Relaxed structures from a DFT study of Cl substituting for Ni at the (101) twin boundary in MnP-type NiSi

They can include metastable forms and reference structures, such as a clean host or a free molecule. Learned potentials proposed many of the starting structures, and made any amorphous part.

A slab (112 Ni and 112 Si atoms), relaxed in r2SCAN with the first 40 atoms held:
224
Lattice="6.6893 7.5588 0 -6.6893 7.5588 0 0 0 38.27" pbc="T T F"
Ni -0.835 4.032 16.086
Ni -0.835 11.591 16.086
Ni 2.51 3.987 16.232
Si -2.513 5.596 16.167
Si 0.843 5.596 16.166
Si 4.176 5.596 16.167
Ni 2.51 11.546 16.232
Si 0.843 13.155 16.166
Ni -5.717 7.916 16.297
Ni -2.641 7.917 16.297
Ni 0.972 7.916 16.297
Ni 4.048 7.916 16.297
Ni -2.233 2.606 17.647
Ni 0.563 2.605 17.648
Ni -2.233 10.165 17.647
Ni 0.563 10.163 17.648
Si -0.835 8.24 17.679
Si 5.854 8.24 17.679
Si -4.179 8.942 17.774
Si 2.51 8.942 17.774
Si -4.178 5.164 18.203
Si 2.511 5.164 18.203
Si -0.835 4.461 18.295
Ni -2.232 6.383 18.331
Ni 0.562 6.382 18.329
Ni 4.457 6.383 18.331
Si -0.835 12.02 18.295
Ni 0.562 13.941 18.329
Ni -2.638 4.144 19.686
Ni 0.971 4.143 19.681
Ni -2.638 11.704 19.686
Ni 0.971 11.702 19.681
Si 0.845 1.825 19.814
Ni -4.18 7.777 19.752
Ni 2.509 7.777 19.752
Si -2.514 9.383 19.81
Si 0.845 9.383 19.814
Si 4.175 9.383 19.81
Ni -0.833 7.823 19.89
Ni 5.856 7.823 19.89
Ni -0.836 3.482 6.493
Ni 2.509 3.48 6.497
Si -4.179 5.721 6.548
Si 2.51 5.721 6.549
Ni -5.848 7.279 6.548
Ni -2.511 7.28 6.549
Ni 0.84 7.279 6.548
Ni 4.179 7.28 6.549
Ni -0.835 11.041 6.493
Ni 2.509 11.039 6.497
Si -0.836 5.725 6.551
Si -0.835 13.284 6.551
Si -0.835 1.273 7.086
Si -4.18 8.833 7.094
Si -0.836 8.832 7.086
Si 2.509 8.832 7.094
Si -2.506 3.148 7.88
Si 0.835 3.147 7.88
Si -2.506 10.707 7.88
Si 0.835 10.706 7.88
Si -2.506 6.268 8.539
Si 0.837 6.268 8.538
Si 4.183 6.268 8.539
Si 0.837 13.827 8.539
Ni -0.835 4.716 8.749
Ni 2.51 4.717 8.748
Ni -0.835 12.275 8.749
Ni 2.51 12.276 8.748
Ni 0.832 0.975 8.788
Ni -2.502 8.533 8.788
Ni 0.831 8.533 8.789
Ni 4.187 8.533 8.788
Ni -4.18 6.922 10.15
Ni 2.509 6.922 10.15
Ni -2.508 3.211 10.178
Ni 0.836 3.211 10.178
Ni -0.835 6.92 10.156
Ni 5.854 6.92 10.156
Ni -2.508 10.77 10.178
Ni 0.836 10.77 10.178
Si -0.837 1.619 10.32
Si -4.181 9.183 10.303
Si -0.837 9.178 10.32
Si 2.508 9.183 10.303
Si -0.834 4.714 10.988
Si 2.511 4.719 10.983
Si -0.834 12.272 10.988
Si 2.511 12.278 10.983
Si -5.854 6.638 11.704
Si -2.505 6.638 11.705
Si 0.835 6.638 11.704
Si 4.184 6.638 11.705
Si 0.837 2.176 12.283
Si -2.505 9.734 12.283
Si 0.837 9.735 12.283
Si 4.184 9.734 12.283
Ni -4.18 8.158 12.445
Ni 2.51 8.158 12.445
Ni -0.834 8.156 12.488
Ni 5.856 8.156 12.487
Ni -2.512 4.431 12.55
Ni 0.845 4.431 12.551
Ni -2.512 11.989 12.551
Ni 0.845 11.99 12.551
Ni -0.836 2.787 13.848
Ni -0.836 10.346 13.848
Ni -4.18 10.383 13.854
Ni 2.509 10.383 13.854
Ni -5.858 6.643 13.975
Ni -2.504 6.643 13.975
Ni 0.832 6.643 13.975
Ni 4.186 6.643 13.975
Si -0.836 5.077 14.112
Si -0.835 12.636 14.112
Si -4.18 5.075 14.173
Si 2.509 5.074 14.173
Si -4.18 8.181 14.673
Si 2.51 8.181 14.673
Si -0.835 8.146 14.798
Si 5.854 8.146 14.798
Si 0.834 2.522 15.405
Si -2.506 10.081 15.405
Si 0.835 10.081 15.405
Si 4.183 10.08 15.405
Si -2.503 6.314 20.575
Si 0.843 6.309 20.57
Si 4.184 6.306 20.572
Si 0.825 13.866 20.571
Si -0.83 4.378 21.174
Si -0.837 11.929 21.188
Si 2.51 4.406 21.312
Si 2.507 11.973 21.298
Si -4.19 8.865 21.805
Si 2.52 8.861 21.807
Si -0.843 1.305 21.865
Si -0.826 8.869 21.863
Ni -2.502 2.874 22.003
Ni 0.826 2.872 22.006
Ni -2.505 10.426 22.006
Ni 0.839 10.431 22.004
Ni -4.193 6.616 22.116
Ni -0.821 6.581 22.125
Ni 2.517 6.608 22.132
Ni -0.844 14.131 22.137
Ni -5.871 8.216 23.435
Ni -2.517 8.22 23.414
Ni 0.872 8.22 23.431
Ni 4.18 8.213 23.448
Ni -0.824 4.377 23.484
Ni -0.839 11.935 23.506
Ni 2.506 11.929 23.524
Ni 2.512 4.381 23.55
Si -2.505 5.948 23.64
Si 0.846 5.965 23.702
Si 4.184 5.959 23.716
Si 0.828 13.516 23.69
Si -2.497 2.86 24.266
Si 0.821 2.861 24.274
Si -2.512 10.417 24.272
Si 0.847 10.42 24.271
Si -0.818 8.49 24.948
Si -4.198 8.503 24.964
Si 2.523 8.497 25.022
Si 5.846 8.49 25.024
Si -4.178 5.41 25.625
Si -0.819 5.404 25.63
Si 2.515 5.411 25.699
Ni -2.506 6.998 25.716
Si -0.857 12.955 25.686
Ni 2.495 3.151 25.842
Ni -5.864 6.982 25.808
Ni 0.847 6.989 25.827
Ni 4.181 6.982 25.845
Ni -0.833 10.701 25.822
Ni 2.532 10.705 25.85
Ni -0.845 3.149 25.853
Ni -2.5 4.748 27.186
Ni -4.218 8.493 27.209
Ni -0.817 8.46 27.193
Ni 0.86 12.333 27.193
Ni 0.847 4.783 27.252
Ni 4.153 4.775 27.288
Ni 2.536 8.494 27.285
Ni 5.847 8.476 27.295
Si 0.791 2.518 27.415
Si -2.51 10.061 27.381
Si 0.87 10.057 27.378
Si 4.195 10.064 27.478
Si -2.544 6.965 27.915
Si -5.783 6.975 28.108
Si 4.177 6.995 28.123
Si 0.776 6.995 28.151
Si -4.15 5.074 28.77
Si -0.855 5.115 28.771
Si -0.733 12.579 28.836
Si 2.357 5.023 29.04
Si -0.815 9.516 29.19
Si -4.184 9.585 29.236
Si 2.53 9.541 29.436
Ni 0.864 11.059 29.45
Si -0.843 1.917 29.47
Ni 0.755 3.512 29.519
Ni -2.453 10.934 29.546
Ni -2.47 3.593 29.558
Ni 5.949 7.246 29.615
Ni -3.976 7.312 29.607
Ni -1.136 7.312 29.611
Ni 2.442 7.287 29.621
Ni 4.195 5.675 30.028
Ni -4.38 5.117 30.977
Ni -0.646 5.197 30.985
Si 0.635 7.111 31.094
Ni -0.211 12.649 31.057
Si -5.706 7.014 31.209
Si -2.633 8.815 31.185
Ni -5.011 9.164 31.203
Si -2.537 6.366 31.331
Si 4.088 7.444 31.316
Ni -0.321 9.216 31.27
Si 4.127 10.02 31.503
Ni -0.713 1.086 31.643
Ni 2.186 8.787 31.582
Si 0.077 3.202 31.712
Si 1.196 10.842 31.722

A slab (1 Cl, 111 Ni and 112 Si atoms), relaxed in r2SCAN with the first 40 atoms held:
224
Lattice="6.6893 7.5588 0 -6.6893 7.5588 0 0 0 38.27" pbc="T T F"
Ni -0.835 4.032 16.086
Ni -0.835 11.591 16.086
Ni 2.51 3.987 16.232
Si -2.513 5.596 16.167
Si 0.843 5.596 16.166
Si 4.176 5.596 16.167
Ni 2.51 11.546 16.232
Si 0.843 13.155 16.166
Ni -5.717 7.916 16.297
Ni -2.641 7.917 16.297
Ni 0.972 7.916 16.297
Ni 4.048 7.916 16.297
Ni -2.233 2.606 17.647
Ni 0.563 2.605 17.648
Ni -2.233 10.165 17.647
Ni 0.563 10.163 17.648
Si -0.835 8.24 17.679
Si 5.854 8.24 17.679
Si -4.179 8.942 17.774
Si 2.51 8.942 17.774
Si -4.178 5.164 18.203
Si 2.511 5.164 18.203
Si -0.835 4.461 18.295
Ni -2.232 6.383 18.331
Ni 0.562 6.382 18.329
Ni 4.457 6.383 18.331
Si -0.835 12.02 18.295
Ni 0.562 13.941 18.329
Ni -2.638 4.144 19.686
Ni 0.971 4.143 19.681
Ni -2.638 11.704 19.686
Ni 0.971 11.702 19.681
Si 0.845 1.825 19.814
Ni -4.18 7.777 19.752
Ni 2.509 7.777 19.752
Si -2.514 9.383 19.81
Si 0.845 9.383 19.814
Si 4.175 9.383 19.81
Ni -0.833 7.823 19.89
Ni 5.856 7.823 19.89
Ni -0.836 3.483 6.493
Ni 2.509 3.48 6.497
Si -4.18 5.721 6.548
Si 2.511 5.721 6.549
Ni -5.849 7.279 6.548
Ni -2.512 7.28 6.549
Ni 0.841 7.279 6.548
Ni 4.179 7.279 6.549
Ni -0.836 11.04 6.493
Ni 2.509 11.039 6.497
Si -0.836 5.725 6.551
Si -0.835 13.283 6.55
Si -0.835 1.274 7.085
Si -4.181 8.832 7.094
Si -0.836 8.831 7.086
Si 2.51 8.832 7.094
Si -2.506 3.148 7.88
Si 0.835 3.147 7.88
Si -2.506 10.706 7.88
Si 0.835 10.706 7.88
Si -2.507 6.268 8.539
Si 0.837 6.268 8.538
Si 4.184 6.268 8.539
Si 0.836 13.827 8.539
Ni -0.835 4.716 8.748
Ni 2.51 4.717 8.748
Ni -0.835 12.274 8.749
Ni 2.509 12.275 8.748
Ni 0.831 0.974 8.788
Ni -2.503 8.533 8.788
Ni 0.832 8.533 8.788
Ni 4.187 8.533 8.788
Ni -4.18 6.922 10.15
Ni 2.509 6.922 10.15
Ni -2.508 3.211 10.178
Ni 0.835 3.211 10.178
Ni -0.835 6.919 10.156
Ni 5.854 6.919 10.156
Ni -2.508 10.769 10.178
Ni 0.836 10.769 10.178
Si -0.837 1.619 10.32
Si -4.181 9.183 10.303
Si -0.837 9.178 10.319
Si 2.509 9.183 10.303
Si -0.834 4.714 10.988
Si 2.511 4.719 10.983
Si -0.834 12.272 10.988
Si 2.511 12.278 10.983
Si -5.854 6.637 11.704
Si -2.505 6.638 11.705
Si 0.835 6.638 11.704
Si 4.184 6.638 11.705
Si 0.837 2.176 12.283
Si -2.505 9.734 12.283
Si 0.837 9.735 12.283
Si 4.184 9.734 12.283
Ni -4.18 8.158 12.445
Ni 2.51 8.157 12.445
Ni -0.834 8.156 12.487
Ni 5.856 8.156 12.488
Ni -2.512 4.43 12.55
Ni 0.845 4.431 12.551
Ni -2.512 11.989 12.55
Ni 0.845 11.99 12.551
Ni -0.836 2.787 13.848
Ni -0.836 10.346 13.848
Ni -4.18 10.383 13.854
Ni 2.509 10.383 13.854
Ni -5.858 6.643 13.975
Ni -2.504 6.643 13.975
Ni 0.832 6.643 13.975
Ni 4.186 6.643 13.975
Si -0.836 5.077 14.112
Si -0.835 12.636 14.112
Si -4.18 5.074 14.173
Si 2.51 5.074 14.173
Si -4.18 8.181 14.673
Si 2.51 8.181 14.674
Si -0.835 8.145 14.798
Si 5.854 8.145 14.798
Si 0.834 2.522 15.405
Si -2.506 10.081 15.405
Si 0.834 10.081 15.405
Si 4.183 10.08 15.405
Si -2.504 6.312 20.572
Si 0.838 6.307 20.569
Si 4.184 6.309 20.572
Si 0.83 13.866 20.569
Si -0.833 4.375 21.177
Si -0.833 11.929 21.18
Si 2.508 4.407 21.306
Si 2.508 11.968 21.3
Si -4.183 8.865 21.807
Si 2.513 8.861 21.81
Si -0.839 1.304 21.867
Si -0.829 8.866 21.868
Ni -2.503 2.87 22.009
Ni 0.828 2.871 22.006
Ni -2.502 10.428 22.007
Ni 0.838 10.428 22.011
Ni -4.186 6.614 22.117
Ni -0.829 6.578 22.126
Ni 2.509 6.611 22.128
Ni -0.837 14.134 22.128
Ni -5.853 8.218 23.437
Ni -2.513 8.22 23.426
Ni 0.856 8.22 23.446
Ni 4.176 8.214 23.442
Ni -0.832 4.381 23.487
Ni 2.506 4.383 23.537
Ni -0.828 11.929 23.492
Ni 2.508 11.93 23.527
Si -2.509 5.954 23.658
Si 0.834 5.966 23.695
Si 4.189 5.953 23.683
Si 0.839 13.519 23.68
Si -2.507 2.857 24.276
Si 0.827 2.865 24.276
Si -2.506 10.42 24.274
Si 0.845 10.418 24.283
Si -0.832 0.94 25.011
Si -4.189 8.513 24.993
Si -0.831 8.495 24.99
Si 2.519 8.49 25.032
Si -4.184 5.396 25.638
Si -0.838 5.41 25.633
Si -0.823 12.953 25.628
Si 2.506 5.424 25.655
Ni -2.525 6.998 25.748
Ni -0.844 3.156 25.836
Ni 2.505 3.161 25.834
Ni -5.848 6.987 25.81
Ni 0.832 6.995 25.833
Ni 4.202 6.989 25.789
Ni -0.833 10.697 25.842
Ni 2.521 10.694 25.861
Ni -2.505 4.742 27.198
Ni 0.832 4.781 27.209
Ni 4.189 4.762 27.186
Ni -0.859 8.491 27.249
Ni 0.836 12.317 27.188
Ni -4.207 8.496 27.26
Ni 2.549 8.475 27.301
Ni 5.868 8.48 27.282
Si 0.812 2.514 27.403
Si 0.864 10.032 27.426
Si -2.545 10.085 27.453
Si 4.214 10.065 27.483
Si -2.554 6.945 27.96
Si 4.226 6.936 28.049
Si -5.832 6.968 28.123
Si 0.82 7.006 28.161
Si -4.183 5.041 28.757
Si -0.839 5.093 28.766
Si 2.508 5.054 28.77
Si -0.821 12.584 28.78
Si -0.888 9.577 29.283
Si -4.171 9.54 29.404
Ni 0.846 11.053 29.441
Si -0.884 1.935 29.492
Ni 0.813 3.529 29.455
Si 2.597 9.519 29.451
Ni -2.447 3.6 29.618
Ni 2.65 7.233 29.618
Ni 5.812 7.217 29.648
Ni -1.068 7.285 29.589
Ni -2.544 11.156 29.626
Ni -4.035 7.244 29.654
Ni 0.858 1.359 30.816
Si 4.207 5.861 30.865
Ni -4.407 5.026 30.983
Ni -0.462 5.129 30.961
Ni 2.096 5.179 30.977
Si 0.747 7.058 31.025
Ni -0.434 12.537 31.006
Si -5.851 6.765 31.19
Si -2.642 8.606 31.171
Si -2.482 6.146 31.262
Ni -0.449 9.055 31.344
Ni 1.973 8.893 31.474
Si 1.004 3.394 31.723
Si 3.374 10.666 31.663
Si 0.909 10.829 31.788
Cl -2.11 2.854 33.338

A slab (112 Ni and 112 Si atoms), relaxed in r2SCAN with the first 40 atoms held:
224
Lattice="6.6893 7.5588 0 -6.6893 7.5588 0 0 0 38.27" pbc="T T F"
Ni -0.835 4.032 16.086
Ni -0.835 11.591 16.086
Ni 2.51 3.987 16.232
Si -2.513 5.596 16.167
Si 0.843 5.596 16.166
Si 4.176 5.596 16.167
Ni 2.51 11.546 16.232
Si 0.843 13.155 16.166
Ni -5.717 7.916 16.297
Ni -2.641 7.917 16.297
Ni 0.972 7.916 16.297
Ni 4.048 7.916 16.297
Ni -2.233 2.606 17.647
Ni 0.563 2.605 17.648
Ni -2.233 10.165 17.647
Ni 0.563 10.163 17.648
Si -0.835 8.24 17.679
Si 5.854 8.24 17.679
Si -4.179 8.942 17.774
Si 2.51 8.942 17.774
Si -4.178 5.164 18.203
Si 2.511 5.164 18.203
Si -0.835 4.461 18.295
Ni -2.232 6.383 18.331
Ni 0.562 6.382 18.329
Ni 4.457 6.383 18.331
Si -0.835 12.02 18.295
Ni 0.562 13.941 18.329
Ni -2.638 4.144 19.686
Ni 0.971 4.143 19.681
Ni -2.638 11.704 19.686
Ni 0.971 11.702 19.681
Si 0.845 1.825 19.814
Ni -4.18 7.777 19.752
Ni 2.509 7.777 19.752
Si -2.514 9.383 19.81
Si 0.845 9.383 19.814
Si 4.175 9.383 19.81
Ni -0.833 7.823 19.89
Ni 5.856 7.823 19.89
Ni -0.836 3.482 6.493
Ni 2.509 3.48 6.497
Si -4.179 5.721 6.549
Si 2.51 5.721 6.549
Ni -5.849 7.279 6.548
Ni -2.511 7.28 6.549
Ni 0.841 7.279 6.548
Ni 4.179 7.28 6.549
Ni -0.836 11.041 6.493
Ni 2.509 11.039 6.497
Si -0.835 5.725 6.551
Si -0.835 13.283 6.551
Si -0.835 1.273 7.086
Si -4.181 8.832 7.094
Si -0.836 8.832 7.086
Si 2.509 8.832 7.095
Si -2.506 3.148 7.88
Si 0.835 3.147 7.88
Si -2.506 10.707 7.88
Si 0.835 10.706 7.88
Si -2.506 6.268 8.539
Si 0.837 6.268 8.538
Si 4.183 6.268 8.539
Si 0.837 13.827 8.539
Ni -0.835 4.716 8.749
Ni 2.51 4.717 8.748
Ni -0.835 12.275 8.749
Ni 2.51 12.276 8.748
Ni 0.831 0.974 8.788
Ni -2.503 8.533 8.788
Ni 0.831 8.533 8.789
Ni 4.187 8.533 8.788
Ni -4.18 6.922 10.15
Ni 2.509 6.922 10.15
Ni -2.508 3.211 10.178
Ni 0.836 3.211 10.178
Ni -0.835 6.919 10.156
Ni 5.854 6.919 10.156
Ni -2.508 10.77 10.178
Ni 0.836 10.77 10.178
Si -0.837 1.619 10.32
Si -4.181 9.183 10.303
Si -0.837 9.178 10.32
Si 2.508 9.183 10.303
Si -0.834 4.714 10.988
Si 2.511 4.719 10.983
Si -0.834 12.272 10.988
Si 2.511 12.278 10.983
Si -5.854 6.637 11.704
Si -2.505 6.638 11.705
Si 0.835 6.638 11.704
Si 4.184 6.638 11.705
Si 0.837 2.176 12.283
Si -2.505 9.734 12.283
Si 0.837 9.735 12.283
Si 4.184 9.734 12.283
Ni -4.18 8.158 12.445
Ni 2.51 8.157 12.445
Ni -0.833 8.156 12.488
Ni 5.856 8.156 12.488
Ni -2.512 4.43 12.55
Ni 0.845 4.431 12.551
Ni -2.512 11.989 12.551
Ni 0.845 11.99 12.551
Ni -0.836 2.787 13.848
Ni -0.836 10.346 13.848
Ni -4.18 10.383 13.854
Ni 2.509 10.383 13.854
Ni -5.858 6.643 13.975
Ni -2.504 6.643 13.975
Ni 0.832 6.643 13.975
Ni 4.186 6.643 13.975
Si -0.836 5.077 14.112
Si -0.836 12.636 14.112
Si -4.18 5.074 14.173
Si 2.51 5.074 14.173
Si -4.18 8.181 14.673
Si 2.51 8.181 14.674
Si -0.835 8.145 14.798
Si 5.854 8.145 14.798
Si 0.834 2.522 15.405
Si -2.506 10.081 15.405
Si 0.835 10.081 15.406
Si 4.183 10.08 15.405
Si -2.502 6.31 20.572
Si 0.837 6.307 20.57
Si 4.184 6.31 20.573
Si 0.833 13.866 20.569
Si -0.832 4.373 21.18
Si -0.832 11.93 21.178
Si 2.509 4.408 21.306
Si 2.509 11.968 21.301
Si -4.177 8.865 21.806
Si 2.513 8.862 21.809
Si -0.835 1.306 21.867
Si -0.831 8.865 21.868
Ni -2.503 2.87 22.008
Ni 0.834 2.871 22.006
Ni -2.5 10.428 22.01
Ni 0.837 10.428 22.008
Ni -4.181 6.614 22.119
Ni -0.829 6.578 22.128
Ni 2.509 6.612 22.127
Ni -0.833 14.135 22.128
Ni -5.84 8.221 23.434
Ni -2.511 8.22 23.433
Ni 0.852 8.22 23.441
Ni 4.179 8.215 23.437
Ni -0.83 4.38 23.49
Ni 2.511 4.382 23.539
Ni -0.823 11.931 23.49
Ni 2.511 11.932 23.529
Si -2.505 5.955 23.667
Si 0.836 5.966 23.698
Si 4.192 5.952 23.677
Si 0.844 13.522 23.683
Si -2.505 2.858 24.275
Si 0.837 2.866 24.274
Si -2.499 10.421 24.279
Si 0.842 10.415 24.278
Si -0.825 0.943 24.993
Si -4.181 8.511 25.004
Si -0.829 8.493 24.998
Si 2.516 8.489 25.019
Si -4.182 5.401 25.645
Si -0.831 5.409 25.638
Si -0.818 12.954 25.626
Si 2.507 5.425 25.656
Ni -0.834 3.154 25.832
Ni 2.51 3.161 25.84
Ni -5.847 6.993 25.809
Ni -2.515 6.996 25.765
Ni 0.833 6.992 25.837
Ni 4.206 6.99 25.775
Ni -0.826 10.698 25.844
Ni 2.514 10.696 25.851
Ni -2.498 4.762 27.194
Ni 0.84 4.786 27.223
Ni 4.192 4.755 27.178
Ni 0.843 12.315 27.194
Ni -4.198 8.497 27.272
Ni -0.845 8.481 27.26
Ni 2.543 8.462 27.283
Ni 5.87 8.478 27.258
Si 0.83 2.52 27.416
Si 0.871 10.029 27.434
Si 4.195 10.065 27.441
Si -2.53 10.079 27.455
Si 4.223 6.926 28.027
Si -2.548 6.956 27.989
Si -5.844 6.972 28.122
Si 0.837 7.001 28.17
Si 2.526 5.038 28.786
Si -4.19 5.063 28.767
Si -0.827 5.094 28.791
Si -0.818 12.583 28.775
Si -0.881 9.562 29.291
Si -0.848 1.923 29.367
Si -4.149 9.547 29.434
Si 2.587 9.501 29.434
Ni 0.843 3.538 29.475
Ni -2.498 3.603 29.503
Ni 0.851 11.04 29.462
Ni 2.676 7.225 29.62
Ni 5.778 7.216 29.644
Ni -1.052 7.271 29.63
Ni -2.511 11.147 29.619
Ni -4.058 7.268 29.668
Ni 0.857 1.384 30.849
Si 4.212 5.843 30.891
Ni -4.463 5.056 30.997
Ni -0.486 5.166 31.006
Ni 2.104 5.182 31.002
Si 0.803 7.084 31.042
Ni -0.431 12.527 31.002
Si -5.89 6.792 31.168
Si -2.576 8.593 31.193
Si -2.517 6.112 31.315
Ni -0.366 9.065 31.341
Ni -1.11 2.768 31.41
Ni 2.085 8.92 31.521
Si 3.441 10.783 31.692
Si 0.953 3.476 31.838
Si 0.955 10.842 31.815

A slab (1 Cl, 111 Ni and 112 Si atoms), relaxed in r2SCAN with the first 40 atoms held:
224
Lattice="6.6893 7.5588 0 -6.6893 7.5588 0 0 0 38.27" pbc="T T F"
Ni -0.835 4.032 16.086
Ni -0.835 11.591 16.086
Ni 2.51 3.987 16.232
Si -2.513 5.596 16.167
Si 0.843 5.596 16.166
Si 4.176 5.596 16.167
Ni 2.51 11.546 16.232
Si 0.843 13.155 16.166
Ni -5.717 7.916 16.297
Ni -2.641 7.917 16.297
Ni 0.972 7.916 16.297
Ni 4.048 7.916 16.297
Ni -2.233 2.606 17.647
Ni 0.563 2.605 17.648
Ni -2.233 10.165 17.647
Ni 0.563 10.163 17.648
Si -0.835 8.24 17.679
Si 5.854 8.24 17.679
Si -4.179 8.942 17.774
Si 2.51 8.942 17.774
Si -4.178 5.164 18.203
Si 2.511 5.164 18.203
Si -0.835 4.461 18.295
Ni -2.232 6.383 18.331
Ni 0.562 6.382 18.329
Ni 4.457 6.383 18.331
Si -0.835 12.02 18.295
Ni 0.562 13.941 18.329
Ni -2.638 4.144 19.686
Ni 0.971 4.143 19.681
Ni -2.638 11.704 19.686
Ni 0.971 11.702 19.681
Si 0.845 1.825 19.814
Ni -4.18 7.777 19.752
Ni 2.509 7.777 19.752
Si -2.514 9.383 19.81
Si 0.845 9.383 19.814
Si 4.175 9.383 19.81
Ni -0.833 7.823 19.89
Ni 5.856 7.823 19.89
Cl -2.51 3.459 4.796
Ni -0.973 3.526 6.45
Ni 2.525 3.445 6.491
Si 2.547 5.677 6.537
Ni -0.853 11.011 6.489
Ni 2.648 11.088 6.454
Si -0.878 13.246 6.542
Si -4.235 5.796 6.585
Si -0.775 5.792 6.582
Ni -5.941 7.278 6.555
Ni -2.504 7.284 6.561
Ni 0.933 7.276 6.554
Ni 4.172 7.272 6.554
Si -0.868 1.285 7.102
Si -4.213 8.805 7.094
Si -0.799 8.81 7.084
Si 2.537 8.849 7.104
Si 0.787 3.161 7.827
Si 0.883 10.725 7.826
Si -2.507 10.685 7.883
Si -2.506 3.141 8.015
Si 4.181 6.243 8.543
Si -2.504 6.268 8.541
Si 0.874 6.274 8.552
Si 0.8 13.834 8.552
Ni -4.185 4.728 8.732
Ni -0.827 4.725 8.733
Ni 2.503 4.691 8.745
Ni -0.83 12.252 8.745
Ni 0.802 0.983 8.779
Ni -2.502 8.523 8.778
Ni 0.863 8.543 8.777
Ni 4.184 8.524 8.814
Ni -4.192 6.916 10.134
Ni -0.824 6.914 10.14
Ni -2.508 3.225 10.236
Ni 0.831 3.207 10.158
Ni 2.523 6.919 10.154
Ni 5.838 6.917 10.16
Ni -2.508 10.757 10.171
Ni 0.839 10.768 10.156
Si -0.836 1.619 10.338
Si -4.186 9.178 10.292
Si -0.831 9.172 10.306
Si 2.505 9.184 10.322
Si -0.822 4.718 10.989
Si 2.514 4.707 10.979
Si -0.838 12.261 10.984
Si 2.499 12.282 10.985
Si -5.861 6.636 11.703
Si -2.505 6.648 11.694
Si 0.842 6.635 11.703
Si 4.183 6.628 11.716
Si 0.841 2.176 12.276
Si -2.505 9.725 12.277
Si 0.832 9.737 12.274
Si 4.183 9.729 12.315
Ni -4.183 8.153 12.44
Ni 2.506 8.156 12.449
Ni -2.512 4.437 12.548
Ni 0.85 4.429 12.548
Ni -0.829 8.152 12.482
Ni 5.858 8.154 12.492
Ni 0.84 11.989 12.548
Ni -2.512 11.982 12.552
Ni -0.837 10.346 13.847
Ni -0.829 2.787 13.852
Ni -4.179 10.382 13.852
Ni 2.502 10.383 13.857
Ni -5.858 6.643 13.974
Ni -2.504 6.641 13.968
Ni 0.833 6.642 13.974
Ni 4.185 6.642 13.979
Si -0.834 5.077 14.111
Si -0.836 12.636 14.113
Si -4.181 5.075 14.172
Si 2.51 5.073 14.175
Si -4.18 8.18 14.67
Si 2.509 8.182 14.677
Si -0.835 8.144 14.794
Si 5.855 8.145 14.803
Si 0.839 2.522 15.408
Si -2.506 10.079 15.404
Si 0.83 10.08 15.407
Si 4.183 10.081 15.404
Si -2.506 6.311 20.571
Si 0.832 6.307 20.57
Si 4.185 6.31 20.574
Si 0.836 13.865 20.568
Si -0.835 4.374 21.178
Si -0.832 11.929 21.178
Si 2.507 4.407 21.304
Si 2.509 11.965 21.304
Si -4.18 8.863 21.809
Si 2.51 8.861 21.811
Si -0.833 1.304 21.864
Si -0.837 8.867 21.865
Ni -2.502 2.867 22.008
Ni 0.829 2.871 22.003
Ni -2.504 10.43 22.011
Ni 0.834 10.428 22.005
Ni -4.183 6.611 22.124
Ni -0.837 6.578 22.128
Ni 2.504 6.611 22.125
Ni -0.828 14.132 22.127
Ni -5.846 8.216 23.438
Ni -2.511 8.219 23.439
Ni 0.833 8.219 23.439
Ni 4.188 8.21 23.432
Ni -0.834 4.376 23.492
Ni 2.5 4.38 23.534
Ni -0.823 11.932 23.49
Ni 2.51 11.93 23.534
Si 4.188 5.942 23.658
Si -2.508 5.954 23.673
Si 0.83 5.967 23.694
Si 0.842 13.521 23.695
Si -2.499 2.849 24.272
Si 0.828 2.86 24.271
Si -2.507 10.424 24.278
Si 0.839 10.418 24.278
Si -0.819 0.932 25.015
Si -4.188 8.511 24.998
Si -0.834 8.497 25.014
Si 2.506 8.498 24.982
Si -0.839 5.406 25.632
Si -0.819 12.96 25.636
Si -4.181 5.398 25.652
Si 2.489 5.416 25.656
Ni 4.188 6.989 25.737
Ni -0.84 3.147 25.845
Ni 2.497 3.159 25.835
Ni -5.842 6.982 25.837
Ni -2.519 6.997 25.766
Ni 0.82 6.987 25.835
Ni -0.833 10.708 25.843
Ni 2.528 10.699 25.847
Ni 4.176 4.737 27.169
Ni -2.497 4.751 27.2
Ni 0.81 4.787 27.236
Ni 2.514 8.472 27.224
Ni 0.855 12.339 27.23
Ni -0.794 0.914 27.295
Ni -4.201 8.482 27.258
Ni -0.837 8.476 27.294
Si 0.824 2.52 27.419
Si -2.507 10.062 27.44
Si 0.825 10.056 27.403
Si 4.239 10.061 27.463
Si 4.185 6.925 27.944
Si -2.526 6.934 27.993
Si -5.825 6.974 28.19
Si 0.805 6.994 28.181
Si -4.155 5.039 28.831
Si -0.853 5.052 28.832
Si 2.519 5.06 28.78
Si -0.862 12.585 28.774
Si 2.571 9.566 29.216
Si -4.179 9.546 29.289
Si -0.851 9.536 29.413
Si -0.821 1.932 29.528
Ni 0.818 3.497 29.51
Ni 0.845 11.055 29.463
Ni 5.659 7.247 29.61
Ni 2.683 7.288 29.57
Ni -2.531 11.082 29.594
Ni -2.478 3.559 29.659
Ni -3.929 7.239 29.731
Ni -1.115 7.237 29.711
Ni -0.375 5.142 31.036
Ni 2.148 5.209 30.962
Si -2.524 5.701 30.985
Si -5.86 6.964 31.032
Si 0.864 7.118 31.04
Ni 2.041 12.574 31.034
Ni -0.513 12.695 30.967
Si 4.147 8.574 31.144
Si 4.178 6.116 31.228
Si -2.679 8.942 31.171
Ni 1.927 9.18 31.229
Ni -4.944 9.012 31.282
Ni -0.485 8.893 31.527
Si 0.99 3.469 31.81
Si 0.515 10.876 31.781
